Relaxed structures: AgZnInSe3

Films of AgZnInSe3 with (010) faces were cut to different thicknesses. Each has the bulk's composition, and bare surfaces. Indices refer to the conventional cell of the ordered crystal (Cm). The in-plane lattice was held at the bulk's, and all atoms relaxed.

The (010) surface of AgZnInSe3 (Cm), 4.1 Å film, relaxed in HSE06:
12
Lattice="12.6068 0.0078 0 -0.0041 6.0343 0 0 0 15.0695" pbc="T T F"
Se 12.566 1.851 6.167
Se 4.24 1.585 6.359
Se 8.561 1.713 6.385
In 2.114 2.727 7.156
Zn 10.595 2.766 7.194
Ag 6.358 2.84 7.294
Ag 0.053 5.853 7.775
In 8.415 5.748 7.914
Zn 4.29 5.779 7.875
Se 10.542 4.606 8.711
Se 2.256 4.726 8.684
Se 6.261 4.864 8.902

The (010) surface of AgZnInSe3 (Cm), 4.1 Å film, relaxed in PBEsol:
12
Lattice="12.4634 0 0 -0.0077 5.9444 0 0 0 15.0695" pbc="T T F"
Se 12.389 1.801 6.086
Se 4.256 1.571 6.418
Se 8.419 1.695 6.383
In 2.065 2.646 7.159
Zn 10.465 2.703 7.168
Ag 6.327 2.839 7.355
Ag 0.091 5.811 7.715
In 8.293 5.618 7.91
Zn 4.23 5.675 7.902
Se 10.484 4.543 8.651
Se 2.183 4.667 8.686
Se 6.154 4.773 8.983

The (010) surface of AgZnInSe3 (Cm), 4.1 Å film, relaxed in r2SCAN:
12
Lattice="12.5657 0.0087 0 -0.0036 6.0154 0 0 0 15.0695" pbc="T T F"
Se 12.508 1.854 6.127
Se 4.252 1.573 6.387
Se 8.522 1.716 6.393
In 2.099 2.702 7.155
Zn 10.56 2.748 7.183
Ag 6.349 2.849 7.337
Ag 0.065 5.852 7.733
In 8.38 5.714 7.914
Zn 4.275 5.751 7.886
Se 10.533 4.585 8.682
Se 2.238 4.719 8.677
Se 6.224 4.858 8.942

The (010) surface of AgZnInSe3 (Cm), 6.2 Å film, relaxed in HSE06:
18
Lattice="12.6068 0.0078 0 -0.0041 6.0343 0 0 0 17.1389" pbc="T T F"
Se 12.529 1.68 6.176
Se 4.188 1.375 6.389
Se 8.627 1.494 6.354
In 2.109 2.701 6.847
Ag 6.399 2.727 6.957
Zn 10.523 2.793 6.962
In 8.448 0.165 8.569
Zn 4.373 0.254 8.569
Ag 0.034 0.429 8.569
Se 10.615 4.603 8.569
Se 2.198 4.661 8.569
Se 6.283 4.785 8.569
Ag 6.399 2.727 10.182
Zn 10.523 2.793 10.176
In 2.109 2.701 10.292
Se 4.188 1.375 10.75
Se 8.627 1.494 10.785
Se 12.529 1.68 10.963

The (010) surface of AgZnInSe3 (Cm), 6.2 Å film, relaxed in PBEsol:
18
Lattice="12.4634 0 0 -0.0077 5.9444 0 0 0 17.1389" pbc="T T F"
Se 12.355 1.615 6.185
Se 4.161 1.33 6.4
Se 8.523 1.497 6.354
In 2.076 2.654 6.892
Zn 10.409 2.75 7.025
Ag 6.311 2.601 7.057
Zn 4.314 0.244 8.569
In 8.346 0.167 8.569
Ag 0.071 0.535 8.569
Se 10.554 4.583 8.569
Se 2.15 4.664 8.569
Se 6.193 4.676 8.569
Ag 6.311 2.601 10.082
Zn 10.409 2.75 10.114
In 2.076 2.654 10.247
Se 4.161 1.33 10.739
Se 8.523 1.497 10.785
Se 12.355 1.615 10.954

The (010) surface of AgZnInSe3 (Cm), 6.2 Å film, relaxed in r2SCAN:
18
Lattice="12.5657 0.0087 0 -0.0036 6.0154 0 0 0 17.1389" pbc="T T F"
Se 12.475 1.676 6.163
Se 4.177 1.36 6.398
Se 8.608 1.498 6.357
In 2.099 2.7 6.857
Ag 6.378 2.665 7.038
Zn 10.495 2.774 6.994
In 8.426 0.156 8.569
Zn 4.344 0.256 8.569
Ag 0.038 0.515 8.569
Se 10.611 4.593 8.569
Se 2.179 4.679 8.569
Se 6.247 4.774 8.569
Ag 6.378 2.665 10.1
Zn 10.495 2.774 10.145
In 2.099 2.7 10.282
Se 4.177 1.36 10.741
Se 8.608 1.498 10.782
Se 12.475 1.676 10.976

The (010) surface of AgZnInSe3 (Cm), 8.3 Å film, relaxed in HSE06:
24
Lattice="12.6068 0.0078 0 -0.0041 6.0343 0 0 0 19.2084" pbc="T T F"
Se 12.544 1.748 6.098
Se 8.619 1.544 6.294
Se 4.165 1.36 6.377
In 2.093 2.632 7.041
Ag 6.352 2.68 6.982
Zn 10.562 2.732 7.049
Ag 0.047 0.207 8.275
In 8.44 0.059 8.353
Zn 4.345 0.118 8.457
Se 10.561 4.542 8.643
Se 6.296 4.699 8.639
Se 2.24 4.636 8.653
Se 4.259 1.521 10.565
Se 8.545 1.623 10.555
Se 12.601 1.685 10.569
Zn 10.646 3.139 10.751
In 2.135 3.072 10.855
Ag 6.349 3.228 10.933
Ag 0.046 5.693 12.226
Zn 4.257 5.746 12.16
In 8.395 5.653 12.168
Se 10.467 4.381 12.831
Se 2.313 4.557 12.914
Se 6.238 4.761 13.11

The (010) surface of AgZnInSe3 (Cm), 8.3 Å film, relaxed in PBEsol:
24
Lattice="12.4634 0 0 -0.0077 5.9444 0 0 0 19.2084" pbc="T T F"
Se 12.353 1.686 6.09
Se 8.494 1.556 6.293
Se 4.134 1.31 6.417
In 2.034 2.534 7.125
Ag 6.263 2.564 7.083
Zn 10.432 2.691 7.092
Ag 0.099 0.278 8.276
In 8.349 0.07 8.359
Zn 4.307 0.117 8.497
Se 10.503 4.505 8.647
Se 2.196 4.612 8.664
Se 6.216 4.586 8.656
Se 8.432 1.64 10.544
Se 4.275 1.532 10.562
Se 12.451 1.614 10.552
Zn 10.535 3.089 10.711
In 2.113 3.042 10.849
Ag 6.326 3.251 10.933
Ag 0.027 5.537 12.126
In 8.262 5.506 12.083
Zn 4.197 5.663 12.116
Se 10.362 4.282 12.792
Se 2.259 4.528 12.915
Se 6.117 4.659 13.118

The (010) surface of AgZnInSe3 (Cm), 8.3 Å film, relaxed in r2SCAN:
24
Lattice="12.5657 0.0087 0 -0.0036 6.0154 0 0 0 19.2084" pbc="T T F"
Se 12.48 1.751 6.08
Se 8.589 1.561 6.292
Se 4.154 1.335 6.402
In 2.071 2.603 7.071
Ag 6.323 2.622 7.062
Zn 10.527 2.721 7.067
In 8.419 0.064 8.35
Ag 0.07 0.249 8.267
Zn 4.33 0.119 8.48
Se 10.552 4.533 8.639
Se 6.27 4.682 8.647
Se 2.232 4.639 8.66
Se 8.517 1.636 10.549
Se 4.271 1.521 10.569
Se 12.554 1.678 10.561
Zn 10.611 3.131 10.728
In 2.134 3.068 10.859
Ag 6.351 3.261 10.941
Ag 0.038 5.626 12.146
In 8.352 5.615 12.138
Zn 4.242 5.724 12.141
Se 10.435 4.347 12.807
Se 2.304 4.564 12.916
Se 6.195 4.754 13.128
